Relaxed structures: Fm-3m NaCl(100) on P-3m1 CaMg2Sb2(0001)

6 cells of NaCl(100) on 5 of CaMg2Sb2(0001), with [01-1] along [1-100]; the film is strained by +2.6% and −1.2% in the plane and −0.1% along its normal. The learned potential PET-MAD placed the film on the substrate, for up to three pairs of terminations. DFT then relaxed up to 6 Å on each side of the interface, with the rest of the substrate held and the rest of the film rigid, and the same atoms of each slab alone.

The interface (15 Ca, 42 Cl, 30 Mg, 42 Na and 30 Sb atoms), relaxed in r2SCAN+rVV10:
159
Lattice="0 8.0572 0 -11.6295 -4.0286 0 0 0 53.76" pbc="T T F"
Mg -9.306 -2.681 7.13
Mg -6.981 1.347 7.13
Mg -2.329 1.347 7.13
Mg -4.655 5.376 7.13
Mg -0.003 5.376 7.13
Sb -6.979 -1.34 7.724
Sb -9.305 2.689 7.724
Sb -4.653 2.689 7.724
Sb -0.001 2.689 7.724
Sb -2.327 6.717 7.724
Ca -11.626 -4.027 9.681
Ca -9.3 0.002 9.681
Ca -4.648 0.002 9.681
Ca -6.974 4.031 9.681
Ca -2.322 4.031 9.681
Sb -9.304 -2.686 11.508
Sb -6.978 1.343 11.508
Sb -2.326 1.343 11.508
Sb -4.652 5.371 11.508
Sb 0 5.371 11.508
Mg -6.978 -1.343 12.435
Mg -9.304 2.686 12.435
Mg -4.652 2.686 12.435
Mg 0 2.686 12.435
Mg -2.326 6.714 12.435
Mg -9.304 -2.686 14.413
Mg -6.978 1.343 14.413
Mg -2.326 1.343 14.413
Mg -4.652 5.371 14.413
Mg 0 5.371 14.413
Sb -6.978 -1.343 15.34
Sb -9.304 2.686 15.34
Sb -4.652 2.686 15.34
Sb 0 2.686 15.34
Sb -2.326 6.714 15.34
Ca -9.304 0 17.193
Ca -4.652 0 17.193
Ca 0 0 17.193
Ca -6.978 4.029 17.193
Ca -2.326 4.029 17.193
Sb -9.304 -2.686 19.046
Sb -6.978 1.343 19.046
Sb -2.326 1.343 19.046
Sb -4.652 5.371 19.046
Sb 0 5.371 19.046
Mg -6.978 -1.343 19.973
Mg -9.304 2.686 19.973
Mg -4.652 2.686 19.973
Mg 0 2.686 19.973
Mg -2.326 6.714 19.973
Mg -9.304 -2.686 21.951
Mg -6.978 1.343 21.951
Mg -2.326 1.343 21.951
Mg -4.652 5.371 21.951
Mg 0 5.371 21.951
Sb -11.623 -1.343 22.864
Sb -6.979 -1.342 22.868
Sb -9.305 2.68 22.877
Sb -4.653 2.68 22.881
Sb -2.332 6.715 22.863
Ca -9.296 0.001 24.724
Ca -4.665 -0.006 24.72
Ca -0.011 0.001 24.696
Ca -6.987 4.026 24.711
Ca -2.315 4.03 24.692
Sb -9.254 -2.686 26.578
Sb -2.223 1.345 26.6
Sb -4.704 5.374 26.576
Sb -0.114 5.372 26.59
Sb -6.998 1.376 26.709
Mg -4.55 2.712 27.226
Mg -9.447 2.722 27.291
Mg -11.505 -1.301 27.371
Mg -6.977 -1.315 27.4
Mg -2.45 6.753 27.372
Cl -10.922 -1.132 29.921
Na -1.234 0.929 29.92
Na -1.06 4.948 29.917
Na -8.894 4.959 29.945
Na -5.005 4.951 29.941
Cl -2.989 6.925 29.924
Cl -6.949 -1.145 29.977
Na -8.771 0.924 30.005
Na -5.111 0.934 30.004
Cl -10.672 2.934 29.959
Cl -3.206 2.948 30.003
Cl -6.947 3.024 30.188
Cl -1.147 0.911 32.72
Na -10.801 2.937 32.746
Cl -1.124 4.948 32.721
Cl -8.914 -3.072 32.77
Na -10.855 -1.104 32.781
Na -6.953 -1.119 32.819
Cl -8.892 0.88 32.757
Cl -5.015 0.879 32.759
Na -3.103 2.94 32.756
Na -6.951 2.957 32.828
Cl -4.996 4.987 32.775
Na -3.056 6.952 32.784
Cl -10.83 -1.096 35.546
Cl -6.954 -1.096 35.546
Na -8.892 0.918 35.546
Na -5.015 0.918 35.546
Na -1.139 0.918 35.546
Cl -10.83 2.933 35.546
Cl -6.954 2.933 35.546
Cl -3.077 2.933 35.546
Na -8.892 4.947 35.546
Na -5.015 4.947 35.546
Na -1.139 4.947 35.546
Cl -3.077 6.961 35.546
Na -10.83 -1.096 38.32
Na -6.954 -1.096 38.32
Cl -8.892 0.918 38.32
Cl -5.015 0.918 38.32
Cl -1.139 0.918 38.32
Na -10.83 2.933 38.32
Na -6.954 2.933 38.32
Na -3.077 2.933 38.32
Cl -8.892 4.947 38.32
Cl -5.015 4.947 38.32
Cl -1.139 4.947 38.32
Na -3.077 6.961 38.32
Cl -10.83 -1.096 41.095
Cl -6.954 -1.096 41.095
Na -8.892 0.918 41.095
Na -5.015 0.918 41.095
Na -1.139 0.918 41.095
Cl -10.83 2.933 41.095
Cl -6.954 2.933 41.095
Cl -3.077 2.933 41.095
Na -8.892 4.947 41.095
Na -5.015 4.947 41.095
Na -1.139 4.947 41.095
Cl -3.077 6.961 41.095
Na -10.818 -1.092 43.887
Na -6.942 -1.092 43.887
Cl -8.89 0.917 43.856
Cl -5.013 0.917 43.856
Cl -1.137 0.917 43.856
Na -10.818 2.937 43.887
Na -6.942 2.937 43.887
Na -3.065 2.937 43.887
Cl -8.89 4.945 43.856
Cl -5.013 4.945 43.856
Cl -1.137 4.945 43.856
Na -3.065 6.965 43.887
Na -8.888 0.916 46.589
Na -5.011 0.916 46.589
Na -1.135 0.916 46.589
Na -8.888 4.945 46.589
Na -5.011 4.945 46.589
Na -1.135 4.945 46.589
Cl -10.827 -1.1 46.694
Cl -6.951 -1.1 46.694
Cl -10.827 2.929 46.694
Cl -6.951 2.929 46.694
Cl -3.074 2.929 46.694
Cl -3.074 6.957 46.694

The strained slab of Fm-3m NaCl(100) alone (42 Cl and 42 Na atoms), relaxed in r2SCAN+rVV10:
84
Lattice="0 8.0572 0 -11.6295 -4.0286 0 0 0 30.24" pbc="T T F"
Cl -6.949 2.923 6.75
Cl -10.826 -1.106 6.751
Cl -6.948 -1.106 6.753
Cl -10.824 2.922 6.751
Cl -3.072 2.923 6.75
Cl -3.071 6.951 6.752
Na -8.887 0.908 6.858
Na -5.01 0.907 6.854
Na -1.137 0.909 6.855
Na -8.886 4.939 6.857
Na -5.009 4.936 6.856
Na -1.135 4.938 6.857
Na -10.82 -1.105 9.546
Na -6.939 -1.104 9.548
Na -10.819 2.924 9.547
Na -6.945 2.926 9.546
Na -3.065 2.924 9.545
Na -3.067 6.953 9.545
Cl -8.883 0.912 9.583
Cl -5.007 0.911 9.581
Cl -1.13 0.91 9.582
Cl -8.882 4.941 9.582
Cl -5.005 4.938 9.583
Cl -1.129 4.938 9.582
Cl -10.828 -1.102 12.343
Cl -6.951 -1.102 12.343
Na -8.89 0.913 12.343
Na -5.013 0.913 12.343
Na -1.137 0.913 12.343
Cl -10.828 2.927 12.343
Cl -6.951 2.927 12.343
Cl -3.075 2.927 12.343
Na -8.89 4.941 12.343
Na -5.013 4.941 12.343
Na -1.137 4.941 12.343
Cl -3.075 6.956 12.343
Na -10.828 -1.102 15.117
Na -6.951 -1.102 15.117
Cl -8.89 0.913 15.117
Cl -5.013 0.913 15.117
Cl -1.137 0.913 15.117
Na -10.828 2.927 15.117
Na -6.951 2.927 15.117
Na -3.075 2.927 15.117
Cl -8.89 4.941 15.117
Cl -5.013 4.941 15.117
Cl -1.137 4.941 15.117
Na -3.075 6.956 15.117
Cl -10.828 -1.102 17.892
Cl -6.951 -1.102 17.892
Na -8.89 0.913 17.892
Na -5.013 0.913 17.892
Na -1.137 0.913 17.892
Cl -10.828 2.927 17.892
Cl -6.951 2.927 17.892
Cl -3.075 2.927 17.892
Na -8.89 4.941 17.892
Na -5.013 4.941 17.892
Na -1.137 4.941 17.892
Cl -3.075 6.956 17.892
Na -10.816 -1.097 20.684
Na -6.94 -1.097 20.684
Cl -8.887 0.911 20.653
Cl -5.011 0.911 20.653
Cl -1.134 0.911 20.653
Na -10.816 2.931 20.684
Na -6.94 2.931 20.684
Na -3.063 2.931 20.684
Cl -8.887 4.94 20.653
Cl -5.011 4.94 20.653
Cl -1.134 4.94 20.653
Na -3.063 6.96 20.684
Na -8.886 0.911 23.386
Na -5.009 0.911 23.386
Na -1.133 0.911 23.386
Na -8.886 4.939 23.386
Na -5.009 4.939 23.386
Na -1.133 4.939 23.386
Cl -10.825 -1.105 23.491
Cl -6.949 -1.105 23.491
Cl -10.825 2.923 23.491
Cl -6.949 2.923 23.491
Cl -3.072 2.923 23.491
Cl -3.072 6.952 23.491
